Relaxed point defects in WSe4HfCl2 (C2)

Each is one defect in a periodic cell, named by the atoms that it adds and removes. Nearby atoms may have rearranged, and its site needn't be the most stable one. Unless it was free, the lattice is the bulk crystal's, which may come from another functional.

Hf in place of one Cl atom (Cl23Hf13Se48W12, charge -1, atomic moments summing to 1.3 μB), loosely relaxed in r2SCAN+rVV10:
96
Lattice="-9.8027 -5.8771 0.0111 -9.8027 5.8771 0.0111 2.5949 0 -19.7535" pbc="T T T"
W -12.06 -2.926 -19.711
W -8.796 -2.925 -19.719
W -5.525 -2.928 -19.723
W -16.962 0.013 -19.707
W -13.694 0.017 -19.707
W -10.426 0.012 -19.715
W -7.161 0.019 -19.715
W -3.89 0.015 -19.724
W -0.624 0.018 -19.721
W -12.063 2.947 -19.713
W -8.793 2.95 -19.716
W -5.529 2.95 -19.725
Se -10.423 -3.914 -18.054
Se -7.158 -3.91 -18.072
Se -15.323 -0.982 -18.062
Se -12.061 -0.981 -18.057
Se -8.788 -0.979 -18.065
Se -5.525 -0.982 -18.072
Se -2.253 -0.981 -18.077
Se -10.424 1.961 -18.065
Se -7.156 1.964 -18.06
Se -3.893 1.968 -18.074
Se -8.794 4.896 -18.062
Se -13.694 1.962 -18.049
Se -16.844 0.054 -15.123
Se -3.765 0.102 -15.083
Se -10.357 0.06 -15.043
Cl -11.525 3.303 -14.736
Cl -8.43 2.768 -14.573
Cl -11.674 -3.182 -14.472
Cl -8.359 -2.47 -14.481
Se -6.211 0.448 -14.473
Cl -5.044 3.48 -14.473
Cl -5.175 -2.932 -14.019
Se 0.631 0.135 -13.968
Se -12.555 0.119 -13.817
Hf -3.043 -1.378 -13.05
Hf -10.524 -1.556 -12.969
Hf -10.501 1.748 -12.988
Hf -4.011 1.733 -13.019
Hf -7.162 4.284 -13.013
Hf -7.142 -4.376 -12.928
Hf -6.741 -1.341 -12.796
Se -8.377 0.395 -12.326
Se -14.869 0.079 -12.154
Se -1.615 0.361 -12.132
Cl -9.27 3.461 -11.606
Cl -12.554 -2.521 -11.536
Cl -12.423 2.646 -11.505
Cl -5.953 2.599 -11.541
Cl -8.708 -2.882 -11.438
Se -4.784 -0.471 -11.34
Se -10.655 0.026 -10.861
Se -17.11 -0.03 -10.79
Se -0.056 -0.155 -8.861
Se -13.157 -0.146 -8.914
Se -6.742 -0.173 -8.807
Cl -11.075 -2.693 -8.196
Cl -4.574 -2.665 -8.193
Cl -4.558 2.318 -8.192
Cl -11.08 2.369 -8.178
Cl -7.821 3.175 -8.158
Cl -7.816 -3.51 -8.126
Se -15.085 -0.176 -7.509
Se -2.006 -0.169 -7.512
Se -8.592 -0.171 -7.376
Hf -13.139 -1.874 -6.758
Hf -9.874 -4.337 -6.702
Hf -6.618 -1.877 -6.657
Hf -13.146 1.539 -6.747
Hf -6.617 1.544 -6.677
Hf -9.868 4.004 -6.705
Se -17.725 -0.164 -5.855
Se -11.203 -0.166 -5.924
Se -4.657 -0.168 -5.895
Cl -11.923 -3.5 -5.231
Cl -5.372 -3.526 -5.22
Cl -8.651 -2.722 -5.156
Cl -8.645 2.384 -5.173
Cl -11.927 3.166 -5.22
Cl -5.377 3.182 -5.224
Se -13.139 -0.178 -4.615
Se -0.082 -0.174 -4.595
Se -6.571 -0.166 -4.544
Se -9.759 -3.916 -1.619
Se -6.491 -3.918 -1.625
Se -14.664 -0.979 -1.605
Se -11.385 -0.98 -1.615
Se -8.13 -0.976 -1.613
Se -4.846 -0.983 -1.618
Se -1.595 -0.978 -1.619
Se -13.025 1.961 -1.615
Se -9.762 1.96 -1.623
Se -6.489 1.965 -1.622
Se -3.225 1.96 -1.628
Se -8.117 4.898 -1.618

Hf in place of one Cl atom (Cl23Hf13Se48W12, charge -3), loosely relaxed in r2SCAN+rVV10:
96
Lattice="-9.8027 -5.8771 0.0111 -9.8027 5.8771 0.0111 2.5949 0 -19.7535" pbc="T T T"
Se -10.429 -3.942 -18.104
Se -7.161 -3.934 -18.106
Se -15.335 -0.994 -18.093
Se -12.062 -0.999 -18.096
Se -8.793 -1 -18.105
Se -5.527 -0.999 -18.108
Se -2.255 -1.002 -18.129
Se -13.692 1.945 -18.097
Se -10.429 1.949 -18.111
Se -7.165 1.941 -18.103
Se -3.895 1.945 -18.114
Se -8.801 4.876 -18.116
Se -3.729 0.034 -15.106
Se -10.311 0.103 -14.984
Se -17.224 0.051 -14.876
Cl -5.186 -3.355 -14.455
Cl -5.199 3.467 -14.51
Cl -11.609 -3.324 -14.38
Cl -8.454 -2.604 -14.292
Cl -8.406 2.679 -14.304
Cl -11.595 3.462 -14.302
Se -5.918 0.052 -13.93
Se -12.415 0.087 -13.757
Se 0.598 0.062 -13.391
Hf -3.935 1.768 -13.104
Hf -3.991 -1.634 -13.013
Hf -10.442 -1.564 -12.907
Hf -10.404 1.758 -12.834
Hf -7.101 -4.168 -12.712
Hf -7.138 4.283 -12.737
Se -8.192 0.064 -12.355
Se -14.915 0.034 -12.178
Cl -12.522 -2.452 -11.572
Se -2.981 0.096 -11.452
Cl -5.867 2.471 -11.504
Cl -12.496 2.576 -11.483
Se -5.998 -2.305 -11.298
Cl -9.176 3.274 -11.308
Cl -9.255 -3.161 -11.241
Se -10.592 -0.012 -10.65
Se -17.049 0.014 -10.487
Hf -8.163 -1.083 -9.983
Se 0.205 0.009 -9.168
Se -5.955 -0.007 -8.985
Se -13.033 0 -8.94
Cl -7.645 -3.215 -8.423
Cl -10.94 -2.516 -8.313
Cl -10.934 2.48 -8.27
Cl -4.374 2.575 -8.261
Cl -7.654 3.305 -8.333
Cl -4.329 -2.572 -8.2
Se -8.616 -0.033 -7.554
Se -14.947 0.016 -7.5
Se -2.004 -0.017 -7.534
Hf -9.821 -4.249 -6.924
Hf -6.475 1.686 -6.878
Hf -9.776 4.211 -6.945
Hf -12.992 -1.671 -6.774
Hf -6.393 -1.614 -6.816
Hf -12.956 1.668 -6.75
Se -17.587 0.015 -6.106
Se -10.96 -0.034 -5.939
Se -4.421 0.029 -5.914
Cl -8.508 -2.604 -5.434
Cl -8.535 2.577 -5.411
Cl -11.77 -3.348 -5.326
Cl -5.263 -3.31 -5.303
Cl -11.756 3.328 -5.29
Cl -5.279 3.318 -5.331
Se -6.588 0.037 -4.758
Se 0.107 -0.011 -4.765
Se -13.05 -0.019 -4.652
Se -9.761 -3.931 -1.668
Se -6.498 -3.941 -1.675
Se -14.666 -0.998 -1.654
Se -11.39 -1.001 -1.663
Se -8.13 -1 -1.668
Se -4.86 -0.999 -1.685
Se -1.59 -0.997 -1.684
Se -13.027 1.942 -1.669
Se -9.758 1.938 -1.674
Se -6.494 1.948 -1.67
Se -3.227 1.946 -1.682
Se -8.121 4.877 -1.664
W -14.659 -2.944 -0.003
W -11.392 -2.947 -0.008
W -8.125 -2.945 -0.011
W -19.562 -0.004 -0.002
W -16.294 -0.005 0.004
W -13.025 -0.005 -0.006
W -9.757 -0.007 -0.009
W -6.491 -0.005 -0.019
W -3.224 -0.006 -0.03
W -14.66 2.931 -0.015
W -11.39 2.931 -0.017
W -8.128 2.933 -0.01

Hf in place of one Cl atom (Cl23Hf13Se48W12, charge +2, atomic moments summing to 0.7 μB), loosely relaxed in r2SCAN+rVV10:
96
Lattice="-9.8027 -5.8771 0.0111 -9.8027 5.8771 0.0111 2.5949 0 -19.7535" pbc="T T T"
Se -10.491 -3.886 -18.101
Se -7.217 -3.88 -18.125
Se -12.14 -0.957 -18.134
Se -5.601 -0.961 -18.144
Se -15.389 -0.942 -18.108
Se -8.854 -0.941 -18.114
Se -2.322 -0.945 -18.114
Se -13.761 1.993 -18.099
Se -10.485 2 -18.119
Se -7.222 1.992 -18.112
Se -3.952 1.996 -18.127
Se -8.866 4.918 -18.138
Se -17.276 -0.054 -15.279
Se -10.738 -0.067 -15.296
Se -4.304 0.034 -15.255
Cl -8.819 -2.533 -14.669
Cl -8.61 2.367 -14.662
Cl -2.31 2.513 -14.73
Cl -5.544 -3.324 -14.585
Cl -5.447 3.4 -14.63
Cl -12.126 3.274 -14.404
Se 0.277 -0.122 -14.142
Se -12.664 0.032 -13.947
Se -6.222 0.096 -13.933
Hf -10.579 1.646 -13.312
Hf -7.681 -4.254 -13.216
Hf -10.842 -1.802 -13.226
Hf -4.26 1.771 -13.16
Hf -7.527 4.159 -13.173
Hf -4.414 -1.644 -13.121
Se -2.362 -0.048 -12.442
Se -15.437 0.059 -12.321
Cl -9.8 -3.568 -11.788
Se -6.914 -2.117 -11.843
Cl -9.628 3.344 -11.751
Cl -12.85 -2.446 -11.675
Cl -6.326 2.537 -11.672
Se -9.901 -0.06 -11.585
Cl -13.362 2.658 -11.231
Se -17.387 -0.024 -11.032
Se -4.132 0.165 -10.748
Hf -5.368 -2.011 -9.953
Se -6.379 0.148 -8.912
Se 0.185 0.068 -8.766
Se -12.741 -0.016 -8.731
Cl -7.054 -3.234 -8.414
Cl -10.737 -2.529 -8.068
Cl -10.702 2.437 -8.069
Cl -4.262 2.558 -8.081
Cl -7.525 3.366 -8.13
Cl -3.979 -2.35 -7.926
Se -14.708 0.045 -7.459
Se -1.768 -0.041 -7.468
Se -8.273 -0.024 -7.294
Hf -12.814 -1.726 -6.594
Hf -6.266 -1.64 -6.558
Hf -6.343 1.796 -6.588
Hf -9.574 4.156 -6.646
Hf -9.726 -4.211 -6.548
Hf -12.693 1.601 -6.53
Se -17.464 0.046 -5.875
Se -4.414 0.092 -5.791
Se -10.814 -0.078 -5.666
Cl -8.317 -2.587 -5.252
Cl -5.061 -3.343 -5.167
Cl -11.683 -3.413 -5.086
Cl -8.347 2.584 -5.121
Cl -11.609 3.353 -5.124
Cl -5.126 3.401 -5.129
Se -12.872 -0.063 -4.481
Se -6.341 0.043 -4.47
Se 0.238 -0.035 -4.525
Se -9.827 -3.879 -1.668
Se -6.551 -3.885 -1.688
Se -4.907 -0.959 -1.656
Se -14.725 -0.943 -1.665
Se -8.189 -0.943 -1.679
Se -1.654 -0.941 -1.684
Se -13.093 1.998 -1.662
Se -9.819 1.993 -1.684
Se -6.557 2 -1.665
Se -3.287 1.99 -1.685
Se -8.174 4.92 -1.655
Se -11.445 -0.958 -1.649
W -9.818 -5.831 -0.02
W -14.714 -2.9 -0.017
W -11.46 -2.9 -0.008
W -8.179 -2.9 -0.031
W -4.925 -2.899 -0.015
W -13.088 0.047 -0.013
W -6.551 0.045 -0.022
W -16.355 0.056 -0.012
W -9.818 0.055 -0.021
W -3.286 0.053 -0.022
W -11.446 2.978 -0.026
W -8.192 2.979 -0.013

W in place of one Hf atom (Cl24Hf11Se48W13, charge -2), loosely relaxed in r2SCAN+rVV10:
96
Lattice="-9.8027 -5.8771 0.0111 -9.8027 5.8771 0.0111 2.5949 0 -19.7535" pbc="T T T"
Se -10.475 -3.883 -18.086
Se -7.207 -3.885 -18.088
Se -15.375 -0.944 -18.083
Se -12.11 -0.946 -18.088
Se -8.837 -0.947 -18.093
Se -5.58 -0.949 -18.098
Se -2.306 -0.94 -18.098
Se -13.741 1.995 -18.077
Se -10.473 2 -18.09
Se -7.209 1.995 -18.086
Se -3.939 2 -18.099
Se -8.849 4.928 -18.101
Se -10.397 0.012 -15.078
Se -4.07 0.026 -15.066
Se -17.115 -0.076 -14.987
Cl -11.773 -3.367 -14.466
Cl -5.209 -3.357 -14.454
Cl -11.756 3.364 -14.475
Cl -8.466 -2.634 -14.385
Cl -8.437 2.647 -14.374
Cl -5.308 3.372 -14.396
Se -12.46 -0.011 -13.826
Se 0.582 -0.072 -13.7
Se -5.987 0 -13.723
Hf -10.477 -1.731 -12.987
Hf -4.039 -1.737 -12.962
Hf -10.48 1.722 -13.005
Hf -4.04 1.734 -12.928
Hf -7.226 -4.419 -12.802
W -7.223 4.397 -12.837
Se -14.991 -0.077 -12.204
Se -8.542 -0.001 -12.17
Se -2.083 -0.007 -12.191
Cl -5.998 -2.576 -11.468
Cl -12.536 -2.538 -11.505
Cl -12.534 2.533 -11.514
Cl -6.008 2.63 -11.458
Cl -9.209 3.361 -11.509
Cl -9.318 -3.334 -11.449
Se -10.486 0.021 -10.87
Se -3.984 0.006 -10.822
Se -17.124 -0.08 -10.563
Se 0.158 -0.058 -9.142
Se -13.074 -0.038 -8.897
Se -6.471 -0.033 -8.874
Cl -7.681 -3.343 -8.283
Cl -10.98 -2.524 -8.281
Cl -10.984 2.446 -8.278
Cl -7.691 3.248 -8.264
Cl -4.423 -2.569 -8.227
Cl -4.422 2.49 -8.218
Se -8.416 -0.043 -7.576
Se -14.981 -0.04 -7.535
Se -1.999 -0.038 -7.501
Hf -9.79 -4.257 -6.925
Hf -9.79 4.171 -6.913
Hf -13.014 -1.75 -6.77
Hf -13.017 1.672 -6.772
Hf -6.466 -1.745 -6.747
Hf -6.468 1.665 -6.738
Se -17.621 -0.041 -6.065
Se -11.058 -0.038 -5.966
Se -4.462 -0.042 -5.915
Cl -11.787 -3.359 -5.299
Cl -5.267 -3.411 -5.262
Cl -8.553 -2.618 -5.346
Cl -8.553 2.536 -5.331
Cl -11.793 3.281 -5.294
Cl -5.268 3.329 -5.253
Se -6.564 -0.046 -4.666
Se 0.072 -0.036 -4.742
Se -12.986 -0.041 -4.645
Se -9.806 -3.882 -1.651
Se -6.541 -3.881 -1.655
Se -4.904 -0.947 -1.653
Se -1.639 -0.943 -1.664
Se -9.805 1.994 -1.657
Se -6.541 1.998 -1.654
Se -3.271 1.997 -1.664
Se -11.432 -0.951 -1.64
Se -14.709 -0.94 -1.642
Se -8.177 -0.948 -1.647
Se -13.076 1.999 -1.646
Se -8.166 4.93 -1.647
W -9.804 -5.83 0.004
W -14.704 -2.891 0.009
W -11.437 -2.897 0.01
W -8.171 -2.896 0.006
W -4.905 -2.891 0.003
W -13.07 0.049 0.01
W -6.539 0.048 0.002
W -16.339 0.052 0.016
W -9.804 0.051 0.007
W -3.271 0.052 -0.006
W -11.436 2.984 0.003
W -8.173 2.985 0.005

W in place of one Hf atom (Cl24Hf11Se48W13, charge -4), relaxed in r2SCAN+rVV10:
96
Lattice="-9.8027 -5.8771 0.0111 -9.8027 5.8771 0.0111 2.5949 0 -19.7535" pbc="T T T"
W -12.111 -2.891 -19.734
W -2.303 -2.889 -19.745
W -13.743 0.049 -19.732
W -0.673 0.05 -19.746
W -5.572 2.986 -19.741
Se -10.471 -3.879 -18.076
Se -7.203 -3.877 -18.084
Se -15.374 -0.943 -18.072
Se -12.11 -0.945 -18.076
Se -8.836 -0.944 -18.083
Se -5.575 -0.945 -18.087
Se -2.303 -0.942 -18.086
Se -13.742 1.999 -18.074
Se -10.472 1.995 -18.076
Se -7.205 1.996 -18.08
Se -3.937 1.994 -18.081
Se -8.841 4.931 -18.082
Se -10.435 -0.056 -14.993
Se -3.986 -0.063 -14.981
Se -17.049 0.053 -14.986
Cl -11.761 -3.343 -14.382
Cl -8.491 2.582 -14.364
Cl -11.78 3.259 -14.384
Cl -5.199 3.311 -14.401
Cl -5.309 -3.42 -14.321
Cl -8.457 -2.689 -14.346
Se 0.496 0.029 -13.758
Se -12.462 -0.031 -13.704
Se -6.027 -0.043 -13.681
W -7.272 -4.426 -12.865
Hf -10.479 -1.73 -12.864
Hf -10.477 1.659 -12.852
Hf -4.033 1.656 -12.858
Hf -7.274 4.37 -12.852
Hf -4.032 -1.722 -12.824
Se -8.496 -0.043 -12.176
Se -2.023 -0.031 -12.19
Se -15.045 0.033 -12.118
Cl -9.22 -3.459 -11.484
Cl -6.039 2.574 -11.457
Cl -6.063 -2.695 -11.445
Cl -12.546 -2.578 -11.431
Cl -12.563 2.494 -11.429
Cl -9.328 3.347 -11.428
Se -10.558 -0.05 -10.685
Se -4.122 -0.042 -10.669
Se -17.084 0.033 -10.637
Se -6.414 -0.027 -9.091
Se 0.12 0.004 -9.063
Se -12.925 -0.024 -9.046
Cl -7.69 -3.355 -8.299
Cl -10.948 -2.551 -8.296
Cl -4.412 -2.55 -8.309
Cl -10.944 2.514 -8.298
Cl -4.411 2.512 -8.317
Cl -7.681 3.341 -8.322
Se -15.016 -0.017 -7.565
Se -8.487 -0.015 -7.554
Se -1.947 -0.018 -7.561
Hf -9.75 -4.217 -6.873
Hf -13.021 -1.693 -6.879
Hf -6.486 -1.685 -6.894
Hf -13.019 1.657 -6.882
Hf -6.485 1.656 -6.91
Hf -9.749 4.192 -6.884
Se -4.487 -0.013 -6.053
Se -17.548 -0.014 -6.023
Se -11.02 -0.018 -6.014
Cl -5.273 -3.326 -5.364
Cl -8.534 2.553 -5.366
Cl -5.277 3.292 -5.37
Cl -11.807 -3.328 -5.344
Cl -8.537 -2.582 -5.344
Cl -11.807 3.293 -5.348
Se -6.525 -0.007 -4.756
Se 0.008 -0.018 -4.752
Se -13.074 -0.017 -4.743
Se -9.805 -3.881 -1.651
Se -6.535 -3.881 -1.651
Se -8.171 -0.941 -1.651
Se -1.637 -0.943 -1.653
Se -6.538 1.996 -1.651
Se -3.271 1.996 -1.654
Se -14.708 -0.944 -1.638
Se -11.436 -0.945 -1.645
Se -4.899 -0.945 -1.65
Se -13.072 1.996 -1.643
Se -9.804 1.998 -1.648
Se -8.167 4.932 -1.646
W -9.802 -5.827 0.012
W -11.433 -2.89 0.012
W -8.171 -2.888 0.007
W -13.07 0.048 0.017
W -9.801 0.05 0.01
W -6.534 0.048 0.009
W -11.438 2.986 0.015

W in place of one Hf atom (Cl24Hf11Se48W13, charge -1, atomic moments summing to 0.6 μB), relaxed in r2SCAN+rVV10:
96
Lattice="-9.8027 -5.8771 0.0111 -9.8027 5.8771 0.0111 2.5949 0 -19.7535" pbc="T T T"
Se -10.476 -3.883 -18.084
Se -7.207 -3.884 -18.089
Se -15.374 -0.944 -18.084
Se -12.112 -0.947 -18.09
Se -8.838 -0.945 -18.092
Se -5.581 -0.949 -18.1
Se -2.306 -0.941 -18.098
Se -13.742 1.996 -18.077
Se -10.473 2 -18.091
Se -7.209 1.996 -18.086
Se -3.939 2 -18.099
Se -8.852 4.927 -18.104
Se -10.44 0.011 -15.092
Se -4.069 0.027 -15.078
Se -17.122 -0.089 -15.049
Cl -5.225 -3.393 -14.452
Cl -11.807 -3.348 -14.467
Cl -11.776 3.36 -14.473
Cl -8.49 -2.621 -14.422
Cl -8.456 2.644 -14.4
Cl -5.33 3.432 -14.385
Se 0.565 -0.074 -13.789
Se -12.441 -0.001 -13.816
Se -5.997 0.005 -13.75
Hf -10.494 -1.731 -12.986
Hf -4.056 -1.734 -12.976
Hf -10.495 1.729 -13.002
Hf -7.258 -4.393 -12.895
Hf -4.057 1.734 -12.945
W -7.264 4.365 -12.907
Se -8.556 0.002 -12.196
Se -2.106 0 -12.187
Se -15.056 -0.078 -12.131
Cl -9.332 -3.376 -11.485
Cl -6.037 -2.583 -11.503
Cl -12.566 -2.528 -11.508
Cl -12.548 2.538 -11.513
Cl -6.063 2.627 -11.502
Cl -9.22 3.412 -11.538
Se -10.483 0.023 -10.863
Se -4.019 0.008 -10.837
Se -17.038 -0.086 -10.699
Se 0.095 -0.058 -8.997
Se -13.035 -0.04 -8.889
Se -6.478 -0.038 -8.878
Cl -7.668 -3.374 -8.255
Cl -10.95 -2.548 -8.253
Cl -4.405 -2.565 -8.228
Cl -10.951 2.467 -8.249
Cl -4.407 2.483 -8.22
Cl -7.676 3.276 -8.239
Se -8.406 -0.045 -7.551
Se -14.956 -0.043 -7.545
Se -1.92 -0.042 -7.546
Hf -9.745 -4.229 -6.835
Hf -12.996 -1.757 -6.761
Hf -12.998 1.673 -6.762
Hf -9.745 4.14 -6.822
Hf -6.453 -1.755 -6.75
Hf -6.455 1.668 -6.742
Se -17.592 -0.043 -5.987
Se -11.048 -0.041 -5.954
Se -4.491 -0.045 -5.923
Cl -11.774 -3.384 -5.286
Cl -5.245 -3.406 -5.265
Cl -8.523 -2.601 -5.298
Cl -8.52 2.511 -5.286
Cl -11.779 3.298 -5.278
Cl -5.246 3.318 -5.257
Se 0.077 -0.039 -4.696
Se -12.984 -0.044 -4.644
Se -6.506 -0.05 -4.649
Se -6.541 -3.882 -1.657
Se -4.902 -0.948 -1.651
Se -1.641 -0.942 -1.663
Se -9.807 1.994 -1.657
Se -6.541 1.998 -1.653
Se -3.272 1.997 -1.664
Se -9.808 -3.881 -1.648
Se -11.433 -0.951 -1.639
Se -14.71 -0.941 -1.642
Se -8.177 -0.946 -1.648
Se -13.077 1.998 -1.646
Se -8.165 4.929 -1.645
W -9.805 -5.83 0.004
W -14.704 -2.892 0.009
W -11.44 -2.896 0.012
W -8.17 -2.896 0.005
W -4.906 -2.892 0.002
W -13.071 0.049 0.01
W -6.539 0.049 0.002
W -16.339 0.053 0.015
W -9.805 0.052 0.007
W -3.272 0.053 -0.005
W -11.437 2.983 0.002
W -8.174 2.984 0.005

W in place of one Hf atom (Cl24Hf11Se48W13, charge +1, atomic moments summing to 0.9 μB), loosely relaxed in r2SCAN+rVV10:
96
Lattice="-9.8027 -5.8771 0.0111 -9.8027 5.8771 0.0111 2.5949 0 -19.7535" pbc="T T T"
W -7.204 -5.803 -19.739
W -12.104 -2.871 -19.733
W -8.843 -2.872 -19.738
W -2.307 -2.87 -19.74
W -13.741 0.078 -19.727
W -10.473 0.072 -19.734
W -3.938 0.072 -19.742
W -0.669 0.078 -19.74
W -8.835 3.004 -19.735
W -5.575 3.006 -19.736
Se -10.469 -3.856 -18.074
Se -7.201 -3.852 -18.093
Se -15.369 -0.919 -18.075
Se -12.11 -0.925 -18.084
Se -8.831 -0.921 -18.09
Se -5.578 -0.925 -18.098
Se -2.3 -0.919 -18.091
Se -13.739 2.021 -18.07
Se -10.47 2.02 -18.081
Se -7.201 2.015 -18.078
Se -3.934 2.02 -18.089
Se -8.838 4.951 -18.085
Se -10.428 -0.065 -15.15
Se -3.972 -0.069 -15.143
Se -17.042 0.042 -15.114
Cl -5.263 -3.483 -14.472
Cl -11.694 -3.409 -14.5
Cl -8.369 -2.64 -14.464
Cl -8.435 2.539 -14.514
Cl -11.721 3.301 -14.516
Cl -5.16 3.343 -14.521
Se -12.375 -0.047 -13.863
Se -5.911 -0.041 -13.834
Se 0.661 0.032 -13.834
W -7.214 -4.285 -13.032
Hf -10.46 -1.76 -13.03
Hf -3.965 -1.76 -13.023
Hf -10.457 1.677 -13.021
Hf -3.966 1.678 -13.03
Hf -7.212 4.177 -13.029
Se -15.08 0.036 -12.231
Se -8.507 -0.043 -12.232
Se -2.043 -0.05 -12.2
Cl -9.166 -3.479 -11.603
Cl -6.053 -2.64 -11.609
Cl -12.536 2.468 -11.558
Cl -5.994 2.54 -11.556
Cl -9.264 3.344 -11.553
Cl -12.506 -2.574 -11.546
Se -10.423 -0.065 -10.891
Se -3.975 -0.058 -10.887
Se -16.97 0.051 -10.912
Se -6.563 -0.039 -8.854
Se -0.038 -0.032 -8.851
Se -13.096 -0.038 -8.844
Cl -7.751 -3.385 -8.187
Cl -11.013 -2.564 -8.185
Cl -4.483 -2.563 -8.201
Cl -11.014 2.494 -8.188
Cl -4.478 2.491 -8.199
Cl -7.744 3.324 -8.201
Se -15.015 -0.038 -7.512
Se -8.478 -0.034 -7.513
Se -1.949 -0.035 -7.51
Hf -9.8 -4.192 -6.7
Hf -13.065 -1.758 -6.703
Hf -6.529 -1.752 -6.711
Hf -13.066 1.688 -6.708
Hf -6.527 1.685 -6.719
Hf -9.8 4.122 -6.704
Se -17.663 -0.034 -5.893
Se -11.129 -0.033 -5.907
Se -4.589 -0.032 -5.917
Cl -11.846 -3.384 -5.212
Cl -5.31 -3.385 -5.227
Cl -8.581 -2.561 -5.215
Cl -8.576 2.49 -5.227
Cl -11.851 3.313 -5.212
Cl -5.316 3.313 -5.223
Se -13.064 -0.038 -4.597
Se -6.518 -0.036 -4.6
Se 0.013 -0.043 -4.6
Se -3.27 2.016 -1.652
Se -9.804 -3.856 -1.641
Se -6.533 -3.86 -1.649
Se -14.709 -0.92 -1.629
Se -11.431 -0.925 -1.634
Se -8.172 -0.919 -1.641
Se -4.892 -0.925 -1.635
Se -1.638 -0.92 -1.641
Se -13.071 2.022 -1.632
Se -9.803 2.021 -1.646
Se -6.537 2.022 -1.64
Se -8.161 4.952 -1.632
W -8.163 -2.87 0.008
W -9.8 0.078 0.012

W in place of one Se atom (Cl24Hf12Se47W13, charge +2, atomic moments summing to 1.8 μB), loosely relaxed in r2SCAN+rVV10:
96
Lattice="-9.8027 -5.8771 0.0111 -9.8027 5.8771 0.0111 2.5949 0 -19.7535" pbc="T T T"
W -7.173 -5.787 -19.706
W -12.073 -2.857 -19.706
W -8.812 -2.851 -19.698
W -5.536 -2.852 -19.71
W -2.275 -2.853 -19.708
W -13.71 0.098 -19.702
W -10.442 0.09 -19.703
W -7.174 0.095 -19.702
W -3.906 0.089 -19.709
W -0.636 0.096 -19.712
W -8.804 3.026 -19.705
W -5.542 3.021 -19.706
Se -7.17 -3.838 -18.054
Se -15.335 -0.902 -18.053
Se -12.085 -0.911 -18.066
Se -5.543 -0.907 -18.061
Se -2.265 -0.9 -18.061
Se -10.438 2.039 -18.052
Se -3.902 2.037 -18.06
Se -8.81 4.971 -18.057
Se -10.44 -3.84 -18.044
Se -8.807 -0.898 -18.048
Se -13.707 2.037 -18.04
Se -7.171 2.037 -18.046
Se -16.87 -0.058 -15.077
Se -10.671 -0.057 -15.111
Se -3.943 -0.064 -15.071
Cl -5.17 -3.463 -14.463
Cl -11.772 -3.417 -14.468
Cl -8.578 -2.543 -14.533
Cl -8.58 2.427 -14.53
Cl -11.768 3.302 -14.469
Cl -5.168 3.344 -14.476
Se 0.5 -0.058 -14.065
Se -5.94 -0.055 -13.864
Se -12.602 -0.056 -13.785
Hf -7.251 -4.114 -13.173
Hf -7.249 4.004 -13.182
Hf -3.993 -1.764 -12.982
Hf -10.649 -1.728 -13.017
Hf -10.649 1.617 -13.012
Hf -3.992 1.652 -12.983
Se -8.64 -0.057 -12.21
Se -1.97 -0.056 -12.175
Cl -6.052 -2.621 -11.578
Cl -6.049 2.511 -11.584
Cl -9.251 -3.451 -11.494
Cl -12.6 -2.581 -11.499
W 0.426 -0.054 -11.534
Cl -12.6 2.471 -11.497
Cl -9.25 3.342 -11.494
Se -16.57 -0.058 -11.304
Se -10.563 -0.056 -10.866
Se -4.04 -0.055 -10.875
Se 0.23 -0.046 -9.007
Se -12.965 -0.044 -8.877
Se -6.441 -0.044 -8.908
Cl -10.866 -2.564 -8.251
Cl -10.865 2.479 -8.251
Cl -4.33 2.484 -8.25
Cl -7.602 -3.378 -8.242
Cl -4.33 -2.569 -8.25
Cl -7.602 3.293 -8.243
Se -14.896 -0.043 -7.565
Se -1.728 -0.042 -7.649
Se -8.334 -0.043 -7.522
Hf -6.367 -1.754 -6.757
Hf -6.367 1.67 -6.76
Hf -9.647 -4.146 -6.746
Hf -12.938 -1.756 -6.744
Hf -12.937 1.672 -6.746
Hf -9.648 4.062 -6.743
Se -17.56 -0.043 -6.022
Se -4.422 -0.043 -5.992
Se -10.995 -0.042 -5.935
Cl -11.704 -3.413 -5.291
Cl -5.172 -3.398 -5.275
Cl -11.706 3.329 -5.289
Cl -5.176 3.312 -5.273
Cl -8.435 -2.571 -5.246
Cl -8.433 2.486 -5.249
Se 0.161 -0.039 -4.665
Se -12.937 -0.043 -4.634
Se -6.34 -0.04 -4.644
Se -9.774 -3.837 -1.604
Se -6.503 -3.837 -1.618
Se -14.675 -0.901 -1.603
Se -11.397 -0.907 -1.594
Se -8.14 -0.9 -1.607
Se -4.86 -0.908 -1.601
Se -1.602 -0.901 -1.616
Se -13.04 2.04 -1.601
Se -9.772 2.035 -1.611
Se -6.506 2.036 -1.612
Se -3.233 2.037 -1.621
Se -8.13 4.968 -1.601
